Relaxed crystal structures

BiB2O4F (P32), relaxed in HSE06:
{"group": "P3_2", "cell": {"a": 6.757, "c": 6.457}, "sites": [["Bi", "3a", 0.0448, 0.4316, 0], ["B", "3a", 0.02, 0.3944, 0.4491], ["B", "3a", 0.023, 0.9031, 0], ["O", "3a", 0.0428, 0.0972, 0.8857], ["O", "3a", 0.1519, 0.5899, 0.3136], ["O", "3a", 0.1553, 0.3513, 0.5992], ["O", "3a", 0.3041, 0.1004, 0.6356], ["F", "3a", 0.5692, 0.1412, 0.898]]}

BiB3O6 (R3), relaxed in HSE06:
{"group": "R3", "cell": {"a": 7.094, "c": 8.613}, "sites": [["Bi", "3a", 0, 0, 0.557], ["B", "9b", 0.2167, 0.0519, 0.0427], ["O", "9b", 0.423, 0.0946, 0.0327], ["O", "9b", 0.1631, 0.2141, 0.049]]}

BiB3O6 (I-42d), relaxed in r2SCAN:
{"group": "I-42d", "cell": {"a": 8.099, "c": 6.187}, "sites": [["Bi", "4a", 0, 0, 0], ["B", "4b", 0, 0, 0.5], ["B", "8d", 0.3168, 0.25, 0.125], ["O", "8d", 0.1511, 0.25, 0.125], ["O", "16e", 0.0954, 0.1043, 0.6482]]}

BiB3O6 (P2/c), relaxed in r2SCAN:
{"group": "P2/c", "cell": {"a": 6.993, "b": 4.377, "c": 7.512, "beta": 96.48}, "sites": [["Bi", "2f", 0.5, 0.1501, 0.75], ["B", "2e", 0, 0.0577, 0.25], ["B", "4g", 0.1978, 0.2058, 0.0047], ["O", "4g", 0.053, 0.2391, 0.1055], ["O", "4g", 0.1691, 0.139, 0.8226], ["O", "4g", 0.3903, 0.227, 0.0733]]}

BiB2O4F (Cm), relaxed in HSE06:
{"group": "Cm", "cell": {"a": 4.353, "b": 13.293, "c": 4.517, "beta": 90.9}, "sites": [["Bi", "2a", 0, 0, 0], ["B", "4b", 0.2266, 0.299, 0.994], ["O", "4b", 0.0422, 0.2154, 0.993], ["O", "4b", 0.1289, 0.3945, 0.9962], ["F", "2a", 0.9656, 0, 0.5013]]}

BiB3O6 (C2), relaxed in HSE06:
{"group": "C2", "cell": {"a": 13.193, "b": 4.367, "c": 11.026, "beta": 86.38}, "sites": [["Bi", "4c", 0.296, 0, 0.1612], ["B", "4c", 0.0963, 0.7465, 0.1412], ["B", "4c", 0.001, 0.2427, 0.149], ["B", "4c", 0.2575, -0.0949, 0.4426], ["O", "4c", 0.1906, 0.6584, 0.1018], ["O", "4c", 0.0825, 0.0559, 0.1657], ["O", "4c", 0.0144, 0.5568, 0.1584], ["O", "4c", 0.9077, 0.1477, 0.1254], ["O", "4c", 0.2722, -0.2101, 0.3295], ["O", "4c", 0.2564, 0.2182, 0.4576]]}

BiBO3 (P21/c), relaxed in HSE06:
{"group": "P2_1/c", "cell": {"a": 6.767, "b": 5.084, "c": 8.236, "beta": 110.06}, "sites": [["Bi", "4e", 0.2484, 0.7379, 0.2416], ["B", "4e", 0.2891, 0.2437, 0.4879], ["O", "4e", 0.4277, 0.1308, 0.6355], ["O", "4e", 0.1587, 0.088, 0.3597], ["O", "4e", 0.2709, 0.5129, 0.4773]]}

BiF5 (I4/m), relaxed in HSE06:
{"group": "I4/m", "cell": {"a": 7.169, "c": 4.269}, "sites": [["Bi", "2a", 0, 0, 0], ["F", "2b", 0, 0, 0.5], ["F", "8h", 0.2577, 0.0869, 0]]}
